Relaxed surfaces of TmInNi4 (F-43m)

Miller indices refer to the conventional cell with roughly a = 6.9 Å. A slab's termination, or an adsorbate's site, needn't be the most stable one. Unless it was free, the lattice is the bulk crystal's, which may come from another functional.

A (100) slab (6 In, 24 Ni and 6 Tm atoms), relaxed in RPBE:
36
Lattice="7.0907 0 0 0 7.0907 0 0 0 25.9361" pbc="T T F"
Tm 0 0 7.935
Ni 4.532 0.706 8.687
Ni 6.386 2.56 8.675
Ni 0.705 4.53 8.675
Ni 2.559 6.384 8.687
In 2.093 2.088 8.991
In 4.998 5.003 8.991
Ni 4.452 2.65 10.268
Ni 2.639 4.441 10.268
Ni 6.23 0.875 10.431
Ni 0.861 6.216 10.431
Tm 3.545 0 11.149
Tm 0 3.545 11.139
Ni 2.685 2.651 12.047
Ni 4.406 4.44 12.047
Ni 0.896 0.86 12.149
Ni 6.194 6.23 12.149
In 5.304 1.773 12.968
In 1.786 5.318 12.968
Ni 0.896 2.685 13.787
Ni 6.194 4.406 13.787
Ni 2.685 0.894 13.889
Ni 4.406 6.197 13.889
Tm 0 0 14.797
Tm 3.545 3.545 14.787
Ni 6.23 2.67 15.505
Ni 0.861 4.42 15.505
Ni 4.452 0.896 15.668
Ni 2.639 6.195 15.668
In 2.093 1.457 16.945
In 4.998 5.633 16.945
Ni 4.532 2.839 17.249
Ni 2.559 4.252 17.249
Ni 6.386 0.985 17.261
Ni 0.705 6.106 17.261
Tm 0 3.545 18.001

A (100) slab with H added as an adsorbate (1 H, 6 In, 24 Ni and 6 Tm atoms), relaxed in RPBE with the first 25 atoms held:
37
Lattice="7.0907 0 0 0 7.0907 0 0 0 25.9361" pbc="T T F"
Tm 0 0 6.685
Ni 4.532 0.706 7.437
Ni 6.386 2.56 7.425
Ni 0.705 4.53 7.425
Ni 2.559 6.384 7.437
In 2.093 2.088 7.741
In 4.998 5.003 7.741
Ni 4.452 2.65 9.018
Ni 2.639 4.441 9.018
Ni 6.23 0.875 9.181
Ni 0.861 6.216 9.181
Tm 3.545 0 9.899
Tm 0 3.545 9.889
Ni 2.685 2.651 10.797
Ni 4.406 4.44 10.797
Ni 0.896 0.86 10.899
Ni 6.194 6.23 10.899
In 5.304 1.773 11.718
In 1.786 5.318 11.718
Ni 0.896 2.685 12.537
Ni 6.194 4.406 12.537
Ni 2.685 0.894 12.639
Ni 4.406 6.197 12.639
Tm 0 0 13.547
Tm 3.545 3.545 13.537
Ni 6.245 2.657 14.272
Ni 0.845 4.434 14.273
Ni 4.47 0.893 14.411
Ni 2.622 6.197 14.411
In 2.09 1.487 15.612
In 5.001 5.605 15.619
Ni 4.537 2.845 15.987
Ni 2.552 4.244 15.987
Ni 6.388 0.983 16.085
Ni 0.699 6.107 16.085
Tm 0 3.544 16.766
H 0.012 0.012 17.2

A (100) slab with H added as an adsorbate (1 H, 6 In, 24 Ni and 6 Tm atoms), relaxed in RPBE with the first 25 atoms held:
37
Lattice="7.0907 0 0 0 7.0907 0 0 0 25.9361" pbc="T T F"
Tm 0 0 6.685
Ni 4.532 0.706 7.437
Ni 6.386 2.56 7.425
Ni 0.705 4.53 7.425
Ni 2.559 6.384 7.437
In 2.093 2.088 7.741
In 4.998 5.003 7.741
Ni 4.452 2.65 9.018
Ni 2.639 4.441 9.018
Ni 6.23 0.875 9.181
Ni 0.861 6.216 9.181
Tm 3.545 0 9.899
Tm 0 3.545 9.889
Ni 2.685 2.651 10.797
Ni 4.406 4.44 10.797
Ni 0.896 0.86 10.899
Ni 6.194 6.23 10.899
In 5.304 1.773 11.718
In 1.786 5.318 11.718
Ni 0.896 2.685 12.537
Ni 6.194 4.406 12.537
Ni 2.685 0.894 12.639
Ni 4.406 6.197 12.639
Tm 0 0 13.547
Tm 3.545 3.545 13.537
Ni 6.228 2.669 14.249
Ni 0.863 4.421 14.268
Ni 4.443 0.887 14.404
Ni 2.631 6.187 14.392
In 2.073 1.463 15.67
In 5.002 5.616 15.669
Ni 6.374 0.954 15.976
Ni 4.502 2.827 15.964
Ni 2.556 4.252 16.122
Ni 0.705 6.102 16.133
Tm 7.072 3.522 16.773
H 1.584 5.124 17.169

A (100) slab with CH3 added as an adsorbate (1 C, 3 H, 6 In, 24 Ni and 6 Tm atoms), relaxed in RPBE with the first 25 atoms held:
40
Lattice="7.0907 0 0 0 7.0907 0 0 0 25.9361" pbc="T T F"
Tm 0 0 6.685
Ni 4.532 0.706 7.437
Ni 6.386 2.56 7.425
Ni 0.705 4.53 7.425
Ni 2.559 6.384 7.437
In 2.093 2.088 7.741
In 4.998 5.003 7.741
Ni 4.452 2.65 9.018
Ni 2.639 4.441 9.018
Ni 6.23 0.875 9.181
Ni 0.861 6.216 9.181
Tm 3.545 0 9.899
Tm 0 3.545 9.889
Ni 2.685 2.651 10.797
Ni 4.406 4.44 10.797
Ni 0.896 0.86 10.899
Ni 6.194 6.23 10.899
In 5.304 1.773 11.718
In 1.786 5.318 11.718
Ni 0.896 2.685 12.537
Ni 6.194 4.406 12.537
Ni 2.685 0.894 12.639
Ni 4.406 6.197 12.639
Tm 0 0 13.547
Tm 3.545 3.545 13.537
Ni 6.2 2.695 14.28
Ni 0.879 4.404 14.259
Ni 4.432 0.95 14.409
Ni 2.645 6.189 14.41
In 5.038 5.606 15.554
In 2.089 1.473 15.663
Ni 6.41 0.92 15.97
Ni 2.597 4.234 15.985
Ni 0.736 6.073 16.001
Ni 4.595 2.757 16.229
Tm 7.046 3.51 16.795
C 5.044 3.059 18.239
H 5.404 4.042 18.63
H 5.69 2.266 18.682
H 4.066 2.934 18.721

A (100) slab with CH3 added as an adsorbate (1 C, 3 H, 6 In, 24 Ni and 6 Tm atoms), relaxed in RPBE with the first 25 atoms held:
40
Lattice="7.0907 0 0 0 7.0907 0 0 0 25.9361" pbc="T T F"
Tm 0 0 6.685
Ni 4.532 0.706 7.437
Ni 6.386 2.56 7.425
Ni 0.705 4.53 7.425
Ni 2.559 6.384 7.437
In 2.093 2.088 7.741
In 4.998 5.003 7.741
Ni 4.452 2.65 9.018
Ni 2.639 4.441 9.018
Ni 6.23 0.875 9.181
Ni 0.861 6.216 9.181
Tm 3.545 0 9.899
Tm 0 3.545 9.889
Ni 2.685 2.651 10.797
Ni 4.406 4.44 10.797
Ni 0.896 0.86 10.899
Ni 6.194 6.23 10.899
In 5.304 1.773 11.718
In 1.786 5.318 11.718
Ni 0.896 2.685 12.537
Ni 6.194 4.406 12.537
Ni 2.685 0.894 12.639
Ni 4.406 6.197 12.639
Tm 0 0 13.547
Tm 3.545 3.545 13.537
Ni 6.249 2.645 14.271
Ni 0.822 4.458 14.286
Ni 4.495 0.879 14.398
Ni 2.626 6.188 14.412
In 2.097 1.497 15.515
In 5.031 5.564 15.561
Ni 4.523 2.826 15.976
Ni 2.551 4.238 15.989
Ni 6.357 0.983 16.132
Ni 0.708 6.108 16.14
Tm 0.001 3.486 16.738
C 0.005 0.259 17.881
H 0.636 6.408 17.997
H 0.616 0.998 18.434
H 6.187 0.053 18.468

A (100) slab with CH3 added as an adsorbate (1 C, 3 H, 6 In, 24 Ni and 6 Tm atoms), relaxed in RPBE with the first 25 atoms held:
40
Lattice="7.0907 0 0 0 7.0907 0 0 0 25.9361" pbc="T T F"
Tm 0 0 6.685
Ni 4.532 0.706 7.437
Ni 6.386 2.56 7.425
Ni 0.705 4.53 7.425
Ni 2.559 6.384 7.437
In 2.093 2.088 7.741
In 4.998 5.003 7.741
Ni 4.452 2.65 9.018
Ni 2.639 4.441 9.018
Ni 6.23 0.875 9.181
Ni 0.861 6.216 9.181
Tm 3.545 0 9.899
Tm 0 3.545 9.889
Ni 2.685 2.651 10.797
Ni 4.406 4.44 10.797
Ni 0.896 0.86 10.899
Ni 6.194 6.23 10.899
In 5.304 1.773 11.718
In 1.786 5.318 11.718
Ni 0.896 2.685 12.537
Ni 6.194 4.406 12.537
Ni 2.685 0.894 12.639
Ni 4.406 6.197 12.639
Tm 0 0 13.547
Tm 3.545 3.545 13.537
Ni 0.872 4.436 14.234
Ni 6.23 2.671 14.283
Ni 4.469 0.908 14.396
Ni 2.647 6.207 14.395
In 2.065 1.488 15.603
In 5.031 5.608 15.601
Ni 2.594 4.275 15.957
Ni 0.721 6.151 15.968
Ni 6.368 1.008 16.193
Ni 4.539 2.822 16.167
Tm 0.029 3.562 16.739
C 5.459 1.895 17.906
H 4.389 2.165 18.101
H 5.527 0.834 18.223
H 6.034 2.457 18.684
